Relaxed structures from a DFT study of Hf(NEtMe)4 adsorbed on hydroxylated hexagonal La2O3(0001), with 10.0 OH per nm²

They can include metastable forms and reference structures, such as a clean host or a free molecule. Learned potentials proposed many of the starting structures, and made any amorphous part.

A slab (C12H44HfLa36N4O60), relaxed in r2SCAN+rVV10 with the first 45 atoms held:
157
Lattice="11.7859 0 0 -5.893 10.2069 0 0 0 36" pbc="T T F"
O 1.963 1.134 5
O 5.891 1.134 5
O 9.82 1.134 5
O -0.001 4.536 5
O 3.927 4.536 5
O 7.856 4.536 5
O -1.966 7.938 5
O 1.963 7.938 5
O 5.891 7.938 5
La -0.001 2.267 5.603
La 3.928 2.267 5.603
La 7.856 2.267 5.603
La -1.965 5.67 5.603
La 1.963 5.67 5.603
La 5.892 5.67 5.603
La -3.93 9.072 5.603
La -0.001 9.072 5.603
La 3.928 9.072 5.603
O 3.926 0 7.106
O 7.855 0 7.106
O 11.784 0 7.106
O 1.962 3.402 7.106
O 5.891 3.402 7.106
O 9.82 3.402 7.106
O -0.002 6.805 7.106
O 3.926 6.805 7.106
O 7.855 6.805 7.106
La 1.96 1.131 8.585
La 5.888 1.131 8.585
La 9.817 1.131 8.585
La -0.005 4.533 8.585
La 3.924 4.533 8.585
La 7.853 4.533 8.585
La -1.969 7.936 8.585
La 1.96 7.936 8.585
La 5.888 7.936 8.585
O -0.004 2.265 9.241
O 3.924 2.265 9.241
O 7.853 2.265 9.241
O -1.968 5.668 9.241
O 1.96 5.668 9.241
O 5.889 5.668 9.241
O -3.933 9.07 9.241
O -0.004 9.07 9.241
O 3.924 9.07 9.241
O 5.891 1.043 11.023
O 1.889 1.168 11.044
O 9.88 1.162 11.045
O 5.894 7.934 10.953
O 3.985 4.571 11.079
O 7.796 4.571 11.092
O -1.933 7.901 11.124
O 1.918 7.9 11.127
O -0.002 4.563 11.269
La 3.909 2.225 11.671
La 7.869 2.225 11.676
La -2.057 5.642 11.748
La 5.883 5.783 11.733
La -0.008 9.067 11.662
La 3.981 9.084 11.748
La -0.009 2.241 11.803
La 2.06 5.645 11.752
La -3.991 9.094 11.754
O 5.883 2.806 13.183
O 4.058 7.155 13.25
O 5.872 9.857 13.197
O 2.543 3.24 13.334
O 9.265 3.226 13.321
O -4.039 7.225 13.323
O 3.674 0.26 13.415
O 8.1 0.218 13.45
H 5.893 3.673 13.67
O -0.017 8.705 14.036
O -1.705 5.842 14.123
O 1.706 5.858 14.134
O 5.91 5.184 14.242
O 0.018 2.339 14.334
La 5.875 0.816 14.671
La 5.872 7.814 14.736
La 2.067 1.392 14.803
La 9.763 1.354 14.789
La 3.71 4.681 14.83
La 8.095 4.653 14.835
La 2.031 7.999 14.948
La -2.057 7.988 14.96
La -0.001 4.629 15.135
O 7.54 2.316 15.686
O 4.303 2.413 15.716
O 4.112 9.33 15.715
O -4.239 9.414 15.825
O 3.898 6.593 16.243
O -0.049 6.864 16.239
O 7.912 6.626 16.289
O 1.861 3.542 16.362
O -1.891 3.617 16.368
O -1.277 9.792 16.459
H 7.583 2.358 16.645
H 4.272 2.353 16.676
H -4.131 9.122 16.736
H 3.974 9.255 16.693
H 0.384 9.375 16.913
O 1.368 9.441 16.958
H 3.925 6.978 17.122
H 7.93 6.598 17.25
H 0.129 7.152 17.152
H -1.975 3.53 17.321
H 2.064 3.537 17.301
H -1.644 10.189 17.252
H 10.639 0.995 17.496
H 6.24 1.256 17.638
H 8.868 1.119 17.684
H 1.499 5.587 17.985
C 9.789 0.791 18.179
H 5.889 9.407 18.322
H -1.713 8.302 18.548
N 3.816 9.591 18.526
H 5.125 7.061 18.64
C 6.116 1.606 18.66
H 5.047 1.86 18.806
H 6.666 2.558 18.765
H -0.852 5.992 18.822
H 2.746 6.57 18.754
C 1.721 6.194 18.877
H 9.952 1.449 19.052
N 0.784 7.283 19.051
Hf 1.777 9.123 19.095
C 5.106 9.196 19.076
C -0.503 6.794 19.499
C 5.202 7.741 19.495
C -1.556 7.886 19.548
N 6.542 0.587 19.591
H 1.748 5.518 19.748
H -2.505 7.491 19.919
H 5.365 9.828 19.942
H 6.17 7.552 19.966
H 4.418 7.494 20.213
H -1.246 8.703 20.204
H -0.409 6.323 20.495
C 6.106 0.928 20.944
H 6.303 3.109 20.948
H 5.003 0.995 20.964
H 9.329 0.34 21.059
N 2.353 8.745 21.069
H 7.768 2.236 21.42
H 1.699 6.794 21.373
C 6.677 2.237 21.487
H 6.386 0.111 21.606
C 3.181 9.728 21.739
C 2.033 7.648 21.964
H 4.126 9.29 22.102
H 6.401 2.36 22.537
H 2.944 7.324 22.497
H 0 8.176 22.498
H 2.687 10.186 22.609
C 0.948 7.959 22.996
H 1.209 8.819 23.616
H 0.794 7.107 23.663

A slab (C12H44HfLa36N4O60), relaxed in r2SCAN+rVV10 with the first 45 atoms held:
157
Lattice="11.7859 0 0 -5.893 10.2069 0 0 0 36" pbc="T T F"
O 1.963 1.134 5
O 5.891 1.134 5
O 9.82 1.134 5
O -0.001 4.536 5
O 3.927 4.536 5
O 7.856 4.536 5
O -1.966 7.938 5
O 1.963 7.938 5
O 5.891 7.938 5
La -0.001 2.267 5.603
La 3.928 2.267 5.603
La 7.856 2.267 5.603
La -1.965 5.67 5.603
La 1.963 5.67 5.603
La 5.892 5.67 5.603
La -3.93 9.072 5.603
La -0.001 9.072 5.603
La 3.928 9.072 5.603
O 3.926 0 7.106
O 7.855 0 7.106
O 11.784 0 7.106
O 1.962 3.402 7.106
O 5.891 3.402 7.106
O 9.82 3.402 7.106
O -0.002 6.805 7.106
O 3.926 6.805 7.106
O 7.855 6.805 7.106
La 1.96 1.131 8.585
La 5.888 1.131 8.585
La 9.817 1.131 8.585
La -0.005 4.533 8.585
La 3.924 4.533 8.585
La 7.853 4.533 8.585
La -1.969 7.936 8.585
La 1.96 7.936 8.585
La 5.888 7.936 8.585
O -0.004 2.265 9.241
O 3.924 2.265 9.241
O 7.853 2.265 9.241
O -1.968 5.668 9.241
O 1.96 5.668 9.241
O 5.889 5.668 9.241
O -3.933 9.07 9.241
O -0.004 9.07 9.241
O 3.924 9.07 9.241
O 5.9 1.052 10.995
O 1.879 1.171 11.045
O 9.904 1.171 11.045
O 5.886 7.945 10.97
O 3.976 4.579 11.082
O 7.819 4.581 11.113
O -1.954 7.896 11.141
O 1.898 7.859 11.118
O -0.008 4.561 11.221
La -0.005 9.078 11.646
La 3.931 2.213 11.676
La 7.872 2.21 11.667
La 5.886 5.779 11.716
La -3.991 9.105 11.741
La 3.93 9.072 11.723
La 0.011 2.271 11.802
La -2.036 5.639 11.78
La 2.042 5.621 11.797
O 5.94 2.777 13.197
O 5.696 9.933 13.244
O 8.133 0.132 13.349
O 2.616 3.224 13.323
O 9.241 3.164 13.338
O 3.97 7.127 13.288
O -4.047 7.21 13.27
O 3.644 0.232 13.369
H 5.868 3.647 13.66
O -0.038 8.667 13.955
O 5.9 5.202 14.202
O -1.739 5.751 14.243
O 1.602 5.765 14.242
O 0.093 2.448 14.436
La 9.929 1.221 14.593
La 5.912 0.763 14.731
La 5.848 7.78 14.728
La 8.046 4.612 14.783
La 3.689 4.701 14.838
La 2.158 1.442 14.85
La -2.108 8.008 14.851
La 1.984 7.98 14.913
La -0.051 4.677 15.539
O 4.446 2.492 15.703
O -4.32 9.404 15.658
O 7.688 2.226 15.769
O 4.086 9.334 15.785
O 7.833 6.649 16.18
O -0.069 7.057 16.239
O 3.933 6.616 16.297
H 8.994 2.878 16.404
O 1.996 3.566 16.418
O -1.701 9.925 16.356
H -3.857 9.361 16.505
O 1.151 9.678 16.543
H 4.289 2.235 16.618
O 9.804 3.403 16.611
H 7.463 2.189 16.714
H 4.018 9.129 16.721
H 0.039 7.569 17.046
H -1 9.797 17.01
H 1.845 10.181 16.98
H 7.73 6.82 17.119
H 0.022 0.171 17.221
H 0.297 1.912 17.286
H 3.91 6.727 17.251
H 2.187 3.55 17.36
H 7.57 4.74 17.527
H 6.15 3.696 17.595
H -2.049 5.968 17.713
C 0.122 1.022 17.905
H 2.018 5.783 17.947
C 6.973 4.119 18.204
N -0.487 4.728 18.43
H 4.977 8.634 18.438
H 1.042 0.859 18.498
C -1.457 5.809 18.618
H 3.268 9.112 18.643
N 7.825 3.064 18.714
H 5.726 5.801 18.746
N 10.75 1.222 18.754
H 6.305 1.584 18.755
Hf 9.922 3.096 18.794
H -0.987 6.768 18.86
C 1.648 5.944 18.962
H 1.207 6.943 18.999
C 4.237 9.023 19.146
C 6.357 5.057 19.244
C 7.079 2.028 19.406
H 1.164 3.896 19.389
C 0.64 4.862 19.351
H -2.162 5.614 19.459
C 10.573 0.16 19.726
H 7.746 1.216 19.709
H 2.497 5.937 19.651
H 7.131 5.583 19.807
H 4.132 8.28 19.941
H 5.73 4.516 19.956
H 11.516 0 20.276
H 6.573 2.381 20.316
H 0.296 5.051 20.379
H 9.838 0.491 20.465
N -1.829 3.225 20.879
H 0.058 2.303 20.972
H 8.022 3.903 21.18
C -0.674 2.774 21.633
C 8.928 3.737 21.767
H -2.263 5.826 21.779
H -0.151 3.582 22.163
H -0.961 2.028 22.394
H 8.678 2.974 22.526
C -2.505 5.036 22.494
H 8.439 5.373 23.103
H -1.648 4.912 23.158

A slab (C12H44HfLa36N4O60), relaxed in r2SCAN+rVV10 with the first 45 atoms held:
157
Lattice="11.7859 0 0 -5.893 10.2069 0 0 0 36" pbc="T T F"
O 1.963 1.134 5
O 5.891 1.134 5
O 9.82 1.134 5
O -0.001 4.536 5
O 3.927 4.536 5
O 7.856 4.536 5
O -1.966 7.938 5
O 1.963 7.938 5
O 5.891 7.938 5
La -0.001 2.267 5.603
La 3.928 2.267 5.603
La 7.856 2.267 5.603
La -1.965 5.67 5.603
La 1.963 5.67 5.603
La 5.892 5.67 5.603
La -3.93 9.072 5.603
La -0.001 9.072 5.603
La 3.928 9.072 5.603
O 3.926 0 7.106
O 7.855 0 7.106
O 11.784 0 7.106
O 1.962 3.402 7.106
O 5.891 3.402 7.106
O 9.82 3.402 7.106
O -0.002 6.805 7.106
O 3.926 6.805 7.106
O 7.855 6.805 7.106
La 1.96 1.131 8.585
La 5.888 1.131 8.585
La 9.817 1.131 8.585
La -0.005 4.533 8.585
La 3.924 4.533 8.585
La 7.853 4.533 8.585
La -1.969 7.936 8.585
La 1.96 7.936 8.585
La 5.888 7.936 8.585
O -0.004 2.265 9.241
O 3.924 2.265 9.241
O 7.853 2.265 9.241
O -1.968 5.668 9.241
O 1.96 5.668 9.241
O 5.889 5.668 9.241
O -3.933 9.07 9.241
O -0.004 9.07 9.241
O 3.924 9.07 9.241
O 5.893 1.044 11.013
O 1.896 1.186 11.005
O 5.888 7.928 10.958
O 9.873 1.184 11.056
O 3.986 4.581 11.107
O 7.794 4.559 11.08
O -1.915 7.877 11.149
O 1.918 7.897 11.12
O -0.01 4.561 11.28
La 3.907 2.212 11.684
La 7.852 2.218 11.689
La 2.042 5.648 11.748
La 5.894 5.781 11.714
La -3.981 9.125 11.729
La -0.003 9.075 11.671
La 3.978 9.105 11.743
La 0.02 2.221 11.821
La -2.062 5.619 11.758
O 5.877 9.938 13.134
O 5.874 2.75 13.23
O 3.61 0.206 13.328
O 2.506 3.224 13.32
O 4.032 7.198 13.294
O -4.007 7.322 13.336
O 9.162 3.214 13.395
O 8.154 0.148 13.474
H 5.931 3.645 13.658
O 0.008 8.686 14.045
O -1.718 5.779 14.146
O 5.97 5.183 14.184
O 1.699 5.901 14.152
O 0.012 2.388 14.355
La 5.882 7.807 14.706
La 5.854 0.799 14.794
La 2.083 1.344 14.843
La 9.783 1.357 14.78
La 3.736 4.674 14.763
La -2.078 7.971 14.813
La 2.088 8.024 14.937
La 8.087 4.587 14.965
La 0.034 4.629 15.159
O 4.373 2.517 15.706
O 7.605 2.227 15.821
O 4.017 9.337 15.782
O -5.003 9.724 16.058
O -2.031 10.011 16.124
O 4.037 6.553 16.202
O -3.914 6.789 16.199
O -0.048 7.014 16.327
O 1.925 3.608 16.367
O -1.829 3.745 16.445
H 4.719 9.458 16.439
H 4.13 2.37 16.625
H -4.368 9.474 16.739
H 7.614 2.008 16.777
H 0.299 8.883 16.767
O 0.827 9.705 16.841
H 4.055 6.77 17.136
H -1.751 10.147 17.054
H -3.92 6.854 17.159
H 2.139 3.566 17.302
H -0.039 6.983 17.292
H -2.027 3.607 17.374
H 9.793 1.612 17.663
H 3.239 10.193 17.808
H 2.657 8.224 17.873
H 2.842 1.435 18.138
H 2.018 6.601 18.13
C 9.243 0.931 18.34
H 5.086 2.767 18.306
H 8.005 3.536 18.482
H -3.141 9.129 18.492
C 2.246 7.555 18.633
N 7.935 1.435 18.709
N 4.388 0.219 18.89
C 3.543 1.389 18.998
H -1.654 8.327 19.006
Hf 0.576 10.166 19.018
C 4.341 2.678 19.105
H 3.693 3.557 19.057
H 9.911 0.763 19.198
C -2.27 9.218 19.163
C 7.956 2.77 19.285
H -0.895 6.204 19.32
N 1.102 8.162 19.273
H 0.674 5.396 19.407
H 3.057 7.347 19.357
H 7.001 2.936 19.788
H -1.723 3.042 19.814
H 2.888 1.308 19.883
C -0.023 6.032 19.959
H 4.874 2.707 20.056
H -2.651 9.192 20.196
C 9.075 3.061 20.282
C 0.624 7.352 20.383
H 8.937 4.056 20.71
H -0.356 5.468 20.834
H -0.1 7.94 20.955
N 6.394 0.29 21.081
H 9.071 2.334 21.096
H 1.454 7.126 21.074
H 2.524 9.918 21.108
H 4.376 0.62 21.401
C 7.619 0.001 21.801
C 5.293 0.531 21.988
H 5.623 2.663 22.242
H 7.998 0.854 22.382
H 1.592 9.373 22.509
H -0.743 9.87 22.66
C 5.441 1.78 22.86
H 4.534 1.95 23.445
H 6.271 1.689 23.562

The free adsorbate (C12H32HfN4), relaxed in r2SCAN+rVV10:
49
C12H32HfN4
Hf 0.12 0.021 -0.328
C -1.151 3.884 0.748
C -1.614 2.43 0.721
N -1.091 1.66 -0.392
C -1.654 2.039 -1.672
H -0.06 3.934 0.784
H -1.485 4.429 -0.136
H -1.549 4.4 1.624
H -2.717 2.404 0.706
H -1.31 1.94 1.652
H -1.34 1.336 -2.452
H -2.756 2.025 -1.649
H -1.346 3.041 -2.002
C -0.625 -1.708 3.544
C 0.273 -1.772 2.311
N 0.412 -0.513 1.61
C 1.101 0.514 2.37
H -1.618 -1.338 3.277
H -0.213 -1.046 4.307
H -0.734 -2.698 3.991
H 1.268 -2.144 2.615
H -0.129 -2.508 1.608
H 0.52 0.885 3.224
H 1.31 1.385 1.733
H 2.071 0.159 2.753
C -2.81 -1.352 -0.107
C -2.025 -2.078 -1.187
N -0.685 -1.551 -1.368
C 0.006 -2.267 -2.424
H -2.961 -0.301 -0.365
H -2.289 -1.39 0.855
H -3.789 -1.812 0.03
H -1.968 -3.15 -0.935
H -2.583 -2.025 -2.137
H 1.004 -1.857 -2.583
H -0.537 -2.201 -3.38
H 0.109 -3.337 -2.188
C 3.084 -1.453 -0.239
C 3.13 -0.278 -1.2
N 1.887 0.467 -1.261
C 2.015 1.604 -2.154
H 4.018 -2.016 -0.285
H 2.271 -2.143 -0.488
H 2.935 -1.119 0.788
H 3.387 -0.644 -2.21
H 3.956 0.392 -0.911
H 2.275 1.289 -3.176
H 2.802 2.296 -1.82
H 1.083 2.17 -2.205
